Relaxed crystal structures

PrZnGa3 (I4mm), relaxed in r2SCAN:
{"group": "I4mm", "cell": {"a": 4.293, "c": 10.535}, "sites": [["Pr", "2a", 0, 0, 0], ["Zn", "2a", 0, 0, 0.3807], ["Ga", "2a", 0, 0, 0.6111], ["Ga", "4b", 0, 0.5, 0.2514]]}

PrZnGa3 (I-4m2), relaxed in r2SCAN:
{"group": "I-4m2", "cell": {"a": 4.277, "c": 10.576}, "sites": [["Pr", "2a", 0, 0, 0], ["Zn", "2c", 0, 0.5, 0.25], ["Ga", "2d", 0, 0.5, 0.75], ["Ga", "4e", 0, 0, 0.3838]]}
